Relaxed structures from a DFT study of these cases:
- bis(cyclopentadienyl)ruthenium adsorbed on a full inhibitor layer of acetic acid (bound by AcOH + NH2* → C2H3O2* + NH3; 4.3 per nm²) on amorphous Si3N4 with 4.3 NH2 and 4.3 NH per nm²
- the reaction N-H* + RuCp2 → N-Ru(C5H5)* + CpH (RuCp2 = bis(cyclopentadienyl)ruthenium) at a full inhibitor layer of acetic acid (bound by AcOH + NH2* → C2H3O2* + NH3; 4.3 per nm²) on amorphous Si3N4 with 4.3 NH2 and 4.3 NH per nm²
- the reaction [C2H3O2]* + RuCp2 → C5H5* + [C2H3O2]Ru(C5H5) (RuCp2 = bis(cyclopentadienyl)ruthenium) at a full inhibitor layer of acetic acid (bound by AcOH + NH2* → C2H3O2* + NH3; 4.3 per nm²) on amorphous Si3N4 with 4.3 NH2 and 4.3 NH per nm²
- bis(cyclopentadienyl)ruthenium adsorbed on a full inhibitor layer of acetic acid (bound by AcOH + NH2* → C2H3O2* + NH3; 4.3 per nm²), less one molecule per cell, on amorphous Si3N4 with 4.3 NH2 and 4.3 NH per nm²
- the reaction N-H* + RuCp2 → N-Ru(C5H5)* + CpH (RuCp2 = bis(cyclopentadienyl)ruthenium) at a full inhibitor layer of acetic acid (bound by AcOH + NH2* → C2H3O2* + NH3; 4.3 per nm²), less one molecule per cell, on amorphous Si3N4 with 4.3 NH2 and 4.3 NH per nm²
- the reaction [C2H3O2]* + RuCp2 → C5H5* + [C2H3O2]Ru(C5H5) (RuCp2 = bis(cyclopentadienyl)ruthenium) at a full inhibitor layer of acetic acid (bound by AcOH + NH2* → C2H3O2* + NH3; 4.3 per nm²), less one molecule per cell, on amorphous Si3N4 with 4.3 NH2 and 4.3 NH per nm²

They can include metastable forms and reference structures, such as a clean host or a free molecule. Learned potentials proposed many of the starting structures, and made any amorphous part.

A slab (C15H37N41O10RuSi31), relaxed in r2SCAN+rVV10 with the first 39 atoms held:
135
Lattice="10.7284 0 0 0.5929 10.8538 0 0 0 27.5" pbc="T T F"
H 2.188 4.547 6
H 5.754 2.33 6.18
H 10.494 4.261 6.169
H 3.997 7.335 6.398
H 6.981 8.052 6.417
H 3.483 2.948 6.589
H 6.258 10.457 6.727
H 5.228 4.859 6.786
Si 1.007 4.577 6.898
H 1.956 8.568 7.009
H 10.335 1.802 7.178
N 3.734 6.919 7.282
Si 5.192 1.868 7.478
N 3.711 2.662 7.536
N 8.811 6.255 7.483
H 2.967 10.382 7.474
N 5.474 0.144 7.553
H 8.732 0.884 7.605
H 11.187 8.916 7.608
N 0.959 6.191 7.706
Si 7.428 7.49 7.714
N 8.138 0.096 7.828
Si 4.791 5.75 7.882
Si 2.231 7.385 7.867
N 10.335 8.554 8.019
N 1.193 3.546 8.275
Si 10.277 6.88 8.401
N 3.258 10.443 8.433
Si 10.619 2.415 8.501
N 6.178 6.616 8.522
Si 6.697 0.455 8.707
N 6.376 2.136 8.839
Si 2.889 3.427 8.774
Si 9.291 9.658 8.783
Si 8.696 4.95 8.914
N 7.897 8.588 8.904
N 9.094 3.269 8.985
N 3.942 4.813 9.137
N 2.371 7.853 9.543
Si 2.267 0.798 9.611
N 0.546 1.145 9.57
Si 3.477 9.262 9.64
Si 7.483 3.04 9.834
N 9.789 5.977 9.79
N 7.275 4.752 9.896
N 3.09 2.268 9.988
N 4.98 8.641 9.998
Si 6.627 8.935 10.021
Si 6.409 6.208 10.219
N 7.127 10.534 10.342
N 9.677 10.5 10.298
Si 3.929 5.081 10.834
N 3.404 10.564 10.804
Si 10.546 0.241 10.901
Si 1.991 7.075 11.115
N 6.979 7.63 11.137
N 4.996 6.291 11.222
N 2.302 5.335 11.291
Si 10.033 5.756 11.45
N 7.749 2.476 11.462
Si 8.462 10.291 11.49
Si 3.662 2.452 11.609
Si 4.746 7.952 11.639
N 4.653 3.796 11.661
N 0.981 9.687 11.687
N 10.483 4.094 11.76
N 0.405 7.04 11.756
N 4.736 1.243 12.146
N 3.062 8.014 12.135
Si 9.404 2.75 12.224
N 10.447 1.359 12.259
Si 1.408 4.218 12.297
N 9.017 8.825 12.315
Si 4.337 10.71 12.267
Si 6.424 1.682 12.496
N 2.191 2.692 12.524
N 8.731 6.033 12.529
Si 7.958 7.521 12.516
Si 10.683 8.542 12.458
H 4.899 4.11 12.6
N 5.208 9.285 12.672
N 7.302 0.27 12.847
Si 2.156 9.324 12.949
H 8.437 5.285 13.143
H 6.111 9.479 13.084
Si 1.258 1.396 13.176
N 2.317 0.016 13.303
H 7.683 0.111 13.772
O 8.999 3.239 13.762
O 6.237 2.625 13.875
O 1.181 4.795 13.867
O 7.235 7.78 14.008
N 0.845 8.654 13.963
O 3.352 4.875 14.427
O 6.36 5.764 14.437
O 0.654 1.709 14.7
C 2.187 4.878 14.749
C 6.767 6.83 14.836
H 4.651 8.881 14.818
O 5.377 0.873 15.007
C 5.669 2.044 14.975
C 8.761 2.804 15.008
O 8.558 1.656 15.309
Ru 1.935 8.669 15.536
H 9.569 4.643 15.741
C 4.032 8.752 15.695
C 1.373 1.775 15.832
H 5.454 4.021 15.776
H 7.816 4.515 15.764
H 3.809 6.533 15.833
O 2.534 2.104 15.851
C 8.741 3.967 15.954
C 5.495 2.99 16.117
C 1.67 4.996 16.15
H 1.197 5.978 16.248
C 3.574 7.508 16.233
H 3.092 0.006 16.306
H 0.908 4.242 16.331
C 6.876 7.231 16.275
H 6.599 8.275 16.41
C 3.501 9.815 16.488
H 7.925 7.132 16.568
H 4.591 2.715 16.652
H 6.349 2.85 16.784
H 0.135 0.421 16.886
H 2.479 4.886 16.867
H 6.264 6.582 16.896
C 0.563 1.415 17.036
H 8.753 3.633 16.989
H 10.446 2.095 17.137
C 2.739 7.818 17.349
C 2.699 9.234 17.505
H 1.186 1.447 17.927
H 2.2 7.108 17.957
H 2.124 9.768 18.246

A slab (C18H42N42O8RuSi31), relaxed in r2SCAN+rVV10 with the first 39 atoms held:
142
Lattice="10.7284 0 0 0.5929 10.8538 0 0 0 27.5" pbc="T T F"
H 2.188 4.547 6
H 5.754 2.33 6.18
H 10.494 4.261 6.169
H 3.997 7.335 6.398
H 6.981 8.052 6.417
H 3.483 2.948 6.589
H 6.258 10.457 6.727
H 5.228 4.859 6.786
Si 1.007 4.577 6.898
H 1.956 8.568 7.009
H 10.335 1.802 7.178
N 3.734 6.919 7.282
Si 5.192 1.868 7.478
N 3.711 2.662 7.536
N 8.811 6.255 7.483
H 2.967 10.382 7.474
N 5.474 0.144 7.553
H 8.732 0.884 7.605
H 11.187 8.916 7.608
N 0.959 6.191 7.706
Si 7.428 7.49 7.714
N 8.138 0.096 7.828
Si 4.791 5.75 7.882
Si 2.231 7.385 7.867
N 10.335 8.554 8.019
N 1.193 3.546 8.275
Si 10.277 6.88 8.401
N 3.258 10.443 8.433
Si 10.619 2.415 8.501
N 6.178 6.616 8.522
Si 6.697 0.455 8.707
N 6.376 2.136 8.839
Si 2.889 3.427 8.774
Si 9.291 9.658 8.783
Si 8.696 4.95 8.914
N 7.897 8.588 8.904
N 9.094 3.269 8.985
N 3.942 4.813 9.137
N 2.371 7.853 9.543
Si 2.256 0.795 9.615
N 0.535 1.138 9.565
Si 3.481 9.261 9.635
Si 7.494 3.033 9.835
N 9.802 5.959 9.785
N 7.27 4.741 9.883
N 3.076 2.265 9.994
N 4.978 8.641 10.028
Si 6.638 8.917 10.036
Si 6.423 6.199 10.213
N 7.106 10.529 10.343
N 9.643 10.508 10.32
Si 3.934 5.094 10.828
N 3.408 10.56 10.81
Si 10.519 0.265 10.903
Si 1.962 7.075 11.107
N 7.047 7.586 11.08
N 5.011 6.292 11.237
N 2.307 5.346 11.282
Si 10.033 5.746 11.449
N 7.762 2.464 11.459
Si 8.425 10.312 11.517
Si 3.666 2.456 11.606
N 4.659 3.799 11.635
Si 4.701 7.942 11.641
N 0.954 9.681 11.622
N 11.105 7.058 11.745
N 10.528 4.104 11.801
N 4.743 1.26 12.167
N 3.031 7.997 12.151
N 10.48 1.364 12.273
Si 9.414 2.783 12.311
Si 1.443 4.232 12.315
Si 4.372 10.709 12.254
Si 10.632 8.565 12.44
N 8.948 8.841 12.389
Si 6.443 1.718 12.478
N 8.715 5.994 12.501
Si 7.929 7.472 12.509
N 2.229 2.704 12.566
H 4.904 4.107 12.573
N 5.268 9.286 12.606
Si 2.133 9.365 12.849
N 7.379 0.369 12.883
Si 1.276 1.395 13.194
H 8.629 5.319 13.262
N 2.932 10.842 13.313
H 5.601 9.171 13.553
O 6.262 2.735 13.815
H 7.891 10.726 13.76
N 9.007 3.31 13.885
O 1.294 4.938 13.854
O 6.921 7.505 13.853
N 0.857 8.81 13.883
O 3.486 5.154 14.271
H 8.353 2.777 14.437
H 9.81 3.542 14.46
C 2.327 5.32 14.605
H 0.927 8.157 14.649
O 0.764 1.838 14.702
H 9.664 0.127 15.017
C 5.744 2.241 14.964
O 5.416 1.081 15.081
C 7.1 6.936 15.072
O 8.135 6.425 15.417
H 5.05 6.507 15.401
H 8.462 9.048 15.434
H 3.195 1.032 15.695
H 4.889 4.019 15.71
C 8.926 0.123 15.803
C 1.326 2.049 15.916
C 1.913 5.942 15.901
H 0.894 6.322 15.852
C 5.859 7.049 15.9
C 5.636 3.286 16.024
H 5.56 8.098 15.966
C 8.548 9.95 16.019
H 6.586 3.816 16.123
H 2.62 6.72 16.186
H 1.881 0.042 16.288
C 2.328 1.035 16.357
O 0.962 2.991 16.573
H 1.926 5.161 16.666
C 8.739 1.125 16.806
H 9.326 2.025 16.919
H 6.032 6.646 16.894
H 5.35 2.83 16.968
H 1.697 8.901 17.114
C 7.76 10.315 17.155
H 2.639 1.25 17.375
C 7.655 0.712 17.642
H 6.936 9.754 17.568
H 10.404 7.217 17.744
Ru 9.828 10.072 17.764
C 1 9.023 17.929
C 10.664 8.128 18.263
H 7.27 1.254 18.493
H 1.063 0.09 18.886
C 0.98 10.104 18.866
C 9.991 8.655 19.407
C 10.635 9.874 19.779
H 9.145 8.207 19.904
H 10.363 10.509 20.607

A slab (C18H42N42O8RuSi31), relaxed in r2SCAN+rVV10 with the first 39 atoms held:
142
Lattice="10.7284 0 0 0.5929 10.8538 0 0 0 27.5" pbc="T T F"
H 2.188 4.547 6
H 5.754 2.33 6.18
H 10.494 4.261 6.169
H 3.997 7.335 6.398
H 6.981 8.052 6.417
H 3.483 2.948 6.589
H 6.258 10.457 6.727
H 5.228 4.859 6.786
Si 1.007 4.577 6.898
H 1.956 8.568 7.009
H 10.335 1.802 7.178
N 3.734 6.919 7.282
Si 5.192 1.868 7.478
N 3.711 2.662 7.536
N 8.811 6.255 7.483
H 2.967 10.382 7.474
N 5.474 0.144 7.553
H 8.732 0.884 7.605
H 11.187 8.916 7.608
N 0.959 6.191 7.706
Si 7.428 7.49 7.714
N 8.138 0.096 7.828
Si 4.791 5.75 7.882
Si 2.231 7.385 7.867
N 10.335 8.554 8.019
N 1.193 3.546 8.275
Si 10.277 6.88 8.401
N 3.258 10.443 8.433
Si 10.619 2.415 8.501
N 6.178 6.616 8.522
Si 6.697 0.455 8.707
N 6.376 2.136 8.839
Si 2.889 3.427 8.774
Si 9.291 9.658 8.783
Si 8.696 4.95 8.914
N 7.897 8.588 8.904
N 9.094 3.269 8.985
N 3.942 4.813 9.137
N 2.371 7.853 9.543
Si 2.259 0.796 9.616
N 0.538 1.146 9.569
Si 3.476 9.262 9.637
Si 7.49 3.032 9.839
N 9.803 5.959 9.784
N 7.274 4.742 9.891
N 3.083 2.264 9.992
N 4.974 8.641 10.022
Si 6.632 8.919 10.028
Si 6.42 6.2 10.212
N 7.103 10.528 10.336
N 9.644 10.523 10.312
Si 3.936 5.087 10.832
N 3.407 10.561 10.812
Si 10.518 0.275 10.905
Si 1.97 7.068 11.107
N 7.038 7.591 11.077
N 5.012 6.289 11.24
N 2.308 5.34 11.283
Si 10.043 5.749 11.447
N 7.751 2.464 11.47
Si 8.427 10.314 11.499
Si 3.661 2.45 11.611
N 4.66 3.791 11.642
Si 4.702 7.944 11.634
N 0.955 9.687 11.611
N 11.113 7.056 11.743
N 10.536 4.111 11.804
N 3.034 7.999 12.144
N 4.737 1.253 12.178
N 10.464 1.372 12.28
Si 9.408 2.796 12.308
Si 1.448 4.229 12.324
Si 4.36 10.708 12.266
Si 10.64 8.567 12.428
N 8.955 8.844 12.365
Si 6.436 1.704 12.489
N 8.737 6.023 12.508
Si 7.93 7.487 12.499
N 2.217 2.687 12.558
H 4.888 4.102 12.585
N 5.263 9.285 12.606
Si 2.132 9.367 12.843
N 7.383 0.355 12.878
Si 1.261 1.397 13.221
H 8.509 5.321 13.207
N 2.921 10.841 13.323
H 5.606 9.174 13.551
H 7.777 10.656 13.7
O 6.239 2.666 13.869
N 8.997 3.278 13.881
O 1.347 4.842 13.906
O 6.987 7.591 13.88
N 0.862 8.805 13.866
O 3.564 5.032 14.205
H 8.066 3.286 14.261
H 9.367 0.532 14.447
H 9.641 3.843 14.415
C 2.45 4.926 14.678
H 0.928 8.2 14.675
O 0.884 1.851 14.765
C 6.668 6.67 14.823
O 7.147 5.566 14.864
C 5.791 2.082 15.012
O 5.596 0.89 15.096
H 10.299 6.4 15.063
H 4.663 7.091 15.232
H 9.243 8.882 15.222
C 9.63 0.648 15.496
C 10.622 1.742 15.69
H 4.987 3.894 15.75
C 5.62 7.188 15.754
H 10.661 10.559 15.834
C 9.834 6.842 15.933
C 9.261 8.15 16.014
H 5.781 8.239 15.995
H 8.747 0.858 16.097
C 5.601 3.068 16.113
C 2.15 4.849 16.133
H 1.674 3.887 16.344
H 1.951 10.009 16.319
H 6.567 3.503 16.377
H 1.429 5.62 16.415
O 10.633 2.489 16.637
H 2.885 7.514 16.58
H 3.062 4.965 16.712
H 5.589 6.583 16.658
H 5.152 2.578 16.972
C 9.636 6.194 17.19
C 1.808 9.375 17.182
C 2.311 8.048 17.32
C 8.707 8.309 17.321
H 9.946 5.189 17.438
Ru 10.857 7.988 17.493
H 8.204 9.19 17.692
C 8.943 7.101 18.048
C 1.127 9.717 18.388
C 1.947 7.565 18.614
H 0.638 10.658 18.592
H 2.183 6.594 19.022
H 8.652 6.909 19.069
C 1.216 8.6 19.275
H 0.801 8.546 20.27

A slab (C18H42N42O8RuSi31), relaxed in r2SCAN+rVV10 with the first 39 atoms held:
142
Lattice="10.7284 0 0 0.5929 10.8538 0 0 0 27.5" pbc="T T F"
H 2.188 4.547 6
H 5.754 2.33 6.18
H 10.494 4.261 6.169
H 3.997 7.335 6.398
H 6.981 8.052 6.417
H 3.483 2.948 6.589
H 6.258 10.457 6.727
H 5.228 4.859 6.786
Si 1.007 4.577 6.898
H 1.956 8.568 7.009
H 10.335 1.802 7.178
N 3.734 6.919 7.282
Si 5.192 1.868 7.478
N 3.711 2.662 7.536
N 8.811 6.255 7.483
H 2.967 10.382 7.474
N 5.474 0.144 7.553
H 8.732 0.884 7.605
H 11.187 8.916 7.608
N 0.959 6.191 7.706
Si 7.428 7.49 7.714
N 8.138 0.096 7.828
Si 4.791 5.75 7.882
Si 2.231 7.385 7.867
N 10.335 8.554 8.019
N 1.193 3.546 8.275
Si 10.277 6.88 8.401
N 3.258 10.443 8.433
Si 10.619 2.415 8.501
N 6.178 6.616 8.522
Si 6.697 0.455 8.707
N 6.376 2.136 8.839
Si 2.889 3.427 8.774
Si 9.291 9.658 8.783
Si 8.696 4.95 8.914
N 7.897 8.588 8.904
N 9.094 3.269 8.985
N 3.942 4.813 9.137
N 2.371 7.853 9.543
Si 2.258 0.796 9.616
N 0.538 1.146 9.57
Si 3.476 9.262 9.637
Si 7.49 3.032 9.84
N 9.802 5.959 9.784
N 7.274 4.742 9.891
N 3.084 2.263 9.991
N 4.974 8.641 10.021
Si 6.632 8.919 10.029
Si 6.421 6.2 10.212
N 7.104 10.528 10.336
N 9.645 10.522 10.313
Si 3.937 5.086 10.832
N 3.405 10.56 10.813
Si 10.518 0.277 10.907
Si 1.97 7.068 11.106
N 7.039 7.591 11.077
N 5.013 6.29 11.241
N 2.31 5.34 11.282
Si 10.042 5.749 11.447
N 7.75 2.465 11.47
Si 8.427 10.314 11.5
Si 3.662 2.45 11.61
N 4.661 3.79 11.642
Si 4.702 7.945 11.633
N 0.953 9.689 11.616
N 11.113 7.057 11.739
N 10.536 4.112 11.802
N 3.035 7.999 12.143
N 4.737 1.253 12.178
N 10.462 1.373 12.282
Si 9.407 2.799 12.308
Si 1.449 4.229 12.323
Si 4.359 10.708 12.267
Si 10.64 8.564 12.428
N 8.955 8.843 12.366
Si 6.436 1.704 12.49
N 8.738 6.024 12.511
Si 7.929 7.487 12.5
N 2.217 2.688 12.555
H 4.887 4.101 12.586
N 5.262 9.286 12.607
Si 2.132 9.365 12.843
N 7.383 0.355 12.879
Si 1.261 1.4 13.219
H 8.511 5.319 13.207
N 2.919 10.841 13.325
H 5.612 9.176 13.548
H 7.772 10.654 13.698
O 6.237 2.663 13.871
N 8.992 3.284 13.879
O 1.346 4.846 13.903
O 6.984 7.593 13.881
N 0.866 8.793 13.867
O 3.563 5.01 14.216
H 8.061 3.291 14.259
H 9.642 3.831 14.423
H 9.269 0.645 14.48
C 2.444 4.922 14.683
H 0.94 8.171 14.662
O 0.886 1.871 14.759
C 6.648 6.67 14.816
O 7.121 5.564 14.858
C 5.786 2.075 15.012
O 5.595 0.883 15.093
H 10.324 6.385 15.112
H 4.652 7.208 15.187
H 9.243 8.859 15.215
C 9.676 0.609 15.489
H 10.779 10.503 15.592
C 10.643 1.719 15.698
H 4.991 3.894 15.743
C 5.597 7.197 15.739
C 9.847 6.839 15.97
C 9.259 8.141 16.02
C 5.588 3.059 16.113
C 2.13 4.866 16.136
H 5.825 8.216 16.051
H 8.88 0.678 16.229
H 1.586 3.941 16.349
H 2.015 9.932 16.295
H 6.555 3.478 16.399
H 1.467 5.69 16.411
H 5.495 6.542 16.601
O 10.645 2.456 16.654
H 3.045 4.921 16.721
H 2.919 7.465 16.828
H 5.118 2.57 16.962
C 9.64 6.211 17.236
C 1.816 9.372 17.197
C 8.685 8.317 17.314
H 9.955 5.214 17.504
Ru 10.833 8.026 17.53
C 2.3 8.061 17.48
H 8.165 9.197 17.662
C 8.923 7.125 18.066
C 1.069 9.82 18.328
H 11.31 10.779 18.422
C 1.857 7.693 18.786
H 8.615 6.946 19.085
H 2.065 6.763 19.291
C 1.097 8.783 19.311
H 0.628 8.819 20.281

A slab (C8H32N42O8Si31), relaxed in r2SCAN+rVV10 with the first 39 atoms held:
121
Lattice="10.7284 0 0 0.5929 10.8538 0 0 0 25" pbc="T T F"
H 2.188 4.547 6
H 5.754 2.33 6.18
H 10.494 4.261 6.169
H 3.997 7.335 6.398
H 6.981 8.052 6.418
H 3.483 2.948 6.589
H 6.258 10.457 6.727
H 5.228 4.859 6.786
Si 1.007 4.577 6.898
H 1.956 8.568 7.009
H 10.335 1.802 7.179
N 3.734 6.919 7.282
Si 5.192 1.868 7.478
N 3.711 2.662 7.536
N 8.811 6.255 7.483
H 2.967 10.382 7.474
N 5.474 0.144 7.553
H 8.732 0.884 7.606
H 11.187 8.916 7.608
N 0.959 6.191 7.706
Si 7.428 7.49 7.714
N 8.138 0.096 7.828
Si 4.791 5.75 7.882
Si 2.231 7.385 7.867
N 10.335 8.554 8.019
N 1.193 3.546 8.275
Si 10.277 6.88 8.401
N 3.258 10.443 8.433
Si 10.619 2.415 8.501
N 6.178 6.616 8.522
Si 6.697 0.455 8.707
N 6.376 2.136 8.839
Si 2.889 3.427 8.774
Si 9.291 9.658 8.783
Si 8.696 4.95 8.914
N 7.897 8.588 8.904
N 9.094 3.269 8.985
N 3.942 4.813 9.137
N 2.371 7.853 9.543
Si 2.258 0.795 9.617
N 0.538 1.145 9.573
Si 3.479 9.262 9.638
Si 7.491 3.032 9.84
N 9.798 5.96 9.781
N 7.273 4.741 9.889
N 3.088 2.261 9.988
N 4.977 8.642 10.026
Si 6.636 8.919 10.034
Si 6.422 6.2 10.214
N 7.107 10.529 10.34
N 9.648 10.519 10.316
Si 3.938 5.088 10.83
N 3.403 10.56 10.815
Si 10.518 0.278 10.914
Si 1.969 7.066 11.102
N 7.041 7.59 11.083
N 5.012 6.29 11.24
N 2.31 5.34 11.279
Si 10.037 5.744 11.44
N 7.752 2.46 11.468
Si 8.43 10.317 11.508
Si 3.664 2.45 11.606
N 4.662 3.792 11.638
Si 4.702 7.944 11.636
N 0.945 9.694 11.641
N 11.109 7.054 11.727
N 10.528 4.103 11.781
N 3.032 7.995 12.143
N 4.735 1.252 12.183
N 10.468 1.373 12.288
Si 9.407 2.794 12.31
Si 1.439 4.224 12.304
Si 4.355 10.707 12.271
Si 10.637 8.554 12.429
N 8.955 8.844 12.372
Si 6.436 1.708 12.491
N 2.22 2.695 12.544
N 8.728 6.013 12.501
Si 7.933 7.485 12.506
H 4.893 4.097 12.581
N 5.259 9.284 12.612
N 7.384 0.361 12.888
Si 2.13 9.354 12.853
Si 1.27 1.409 13.219
H 8.604 5.351 13.263
N 2.912 10.837 13.328
H 5.588 9.163 13.56
H 7.79 10.661 13.712
O 6.239 2.704 13.847
N 9.001 3.281 13.88
O 1.273 4.89 13.857
O 6.983 7.569 13.887
N 0.874 8.732 13.878
H 8.084 3.234 14.289
O 3.465 5.062 14.292
H 9.665 3.781 14.453
H 1.007 7.972 14.53
H 9.329 0.592 14.696
O 0.928 1.945 14.74
C 2.311 5.099 14.675
C 5.778 2.15 15.005
C 6.868 6.745 14.959
O 5.579 0.963 15.113
O 7.607 5.817 15.166
H 4.792 6.823 15.294
H 11.113 10.493 15.548
C 9.902 0.536 15.625
C 10.757 1.75 15.741
H 4.837 3.896 15.726
C 5.704 7.128 15.817
H 5.669 8.207 15.968
C 5.578 3.171 16.071
C 1.884 5.342 16.084
H 1.063 6.059 16.122
H 6.505 3.727 16.231
H 9.234 0.474 16.48
H 1.483 4.402 16.478
O 10.718 2.546 16.643
H 2.722 5.679 16.689
H 5.758 6.608 16.769
H 5.251 2.689 16.988

A slab (C8H32N42O8Si31), relaxed in r2SCAN+rVV10 with the first 39 atoms held:
121
Lattice="10.7284 0 0 0.5929 10.8538 0 0 0 25" pbc="T T F"
H 2.188 4.547 6
H 5.754 2.33 6.18
H 10.494 4.261 6.169
H 3.997 7.335 6.398
H 6.981 8.052 6.418
H 3.483 2.948 6.589
H 6.258 10.457 6.727
H 5.228 4.859 6.786
Si 1.007 4.577 6.898
H 1.956 8.568 7.009
H 10.335 1.802 7.179
N 3.734 6.919 7.282
Si 5.192 1.868 7.478
N 3.711 2.662 7.536
N 8.811 6.255 7.483
H 2.967 10.382 7.474
N 5.474 0.144 7.553
H 8.732 0.884 7.606
H 11.187 8.916 7.608
N 0.959 6.191 7.706
Si 7.428 7.49 7.714
N 8.138 0.096 7.828
Si 4.791 5.75 7.882
Si 2.231 7.385 7.867
N 10.335 8.554 8.019
N 1.193 3.546 8.275
Si 10.277 6.88 8.401
N 3.258 10.443 8.433
Si 10.619 2.415 8.501
N 6.178 6.616 8.522
Si 6.697 0.455 8.707
N 6.376 2.136 8.839
Si 2.889 3.427 8.774
Si 9.291 9.658 8.783
Si 8.696 4.95 8.914
N 7.897 8.588 8.904
N 9.094 3.269 8.985
N 3.942 4.813 9.137
N 2.371 7.853 9.543
Si 2.256 0.795 9.613
N 0.536 1.142 9.563
Si 3.477 9.261 9.64
Si 7.488 3.034 9.843
N 9.798 5.965 9.785
N 7.274 4.748 9.895
N 3.076 2.265 9.994
N 4.977 8.638 10.001
Si 6.628 8.928 10.015
Si 6.41 6.203 10.216
N 7.108 10.532 10.342
N 9.648 10.52 10.31
Si 3.932 5.085 10.829
N 3.397 10.562 10.812
Si 10.521 0.272 10.902
Si 1.987 7.081 11.11
N 6.982 7.621 11.118
N 5.001 6.286 11.232
N 2.31 5.347 11.285
Si 10.05 5.753 11.446
N 7.75 2.455 11.469
Si 8.436 10.313 11.503
Si 3.66 2.448 11.61
N 4.658 3.788 11.635
Si 4.752 7.951 11.642
N 0.951 9.691 11.63
N 0.397 7.059 11.74
N 10.531 4.109 11.801
N 3.061 8.025 12.135
N 4.731 1.243 12.172
N 10.465 1.374 12.268
Si 9.407 2.789 12.303
Si 1.445 4.236 12.322
N 8.961 8.83 12.34
Si 4.335 10.706 12.276
Si 10.642 8.561 12.432
Si 6.429 1.697 12.491
N 8.736 6.016 12.503
Si 7.934 7.483 12.513
N 2.22 2.702 12.568
H 4.904 4.103 12.57
N 5.204 9.281 12.689
N 7.336 0.32 12.884
Si 2.13 9.361 12.853
H 6.138 9.513 12.999
Si 1.256 1.4 13.199
H 8.567 5.281 13.192
N 2.9 10.851 13.317
O 6.257 2.718 13.824
H 7.914 10.671 13.768
N 8.986 3.329 13.874
O 1.302 4.936 13.865
O 6.979 7.387 13.878
N 0.864 8.775 13.882
O 3.502 5.198 14.212
H 8.245 2.866 14.374
H 9.785 3.459 14.485
C 2.355 5.313 14.597
H 0.972 8.062 14.587
O 0.738 1.846 14.7
C 6.788 8.2 14.938
C 5.645 2.292 14.963
O 5.245 1.162 15.1
O 7.404 9.224 15.103
H 4.886 7.316 15.267
H 5.009 4.221 15.57
H 2.997 0.713 15.854
C 1.974 5.849 15.941
H 0.987 6.308 15.927
C 5.735 7.668 15.854
C 1.239 1.908 15.959
C 5.564 3.377 15.986
H 6.57 3.734 16.219
H 2.12 10.662 16.156
H 2.732 6.542 16.299
C 2.051 0.734 16.4
H 6.131 6.803 16.392
O 0.976 2.863 16.645
H 1.912 4.999 16.626
H 5.441 8.437 16.563
H 5.082 3.004 16.885
H 2.24 0.809 17.467
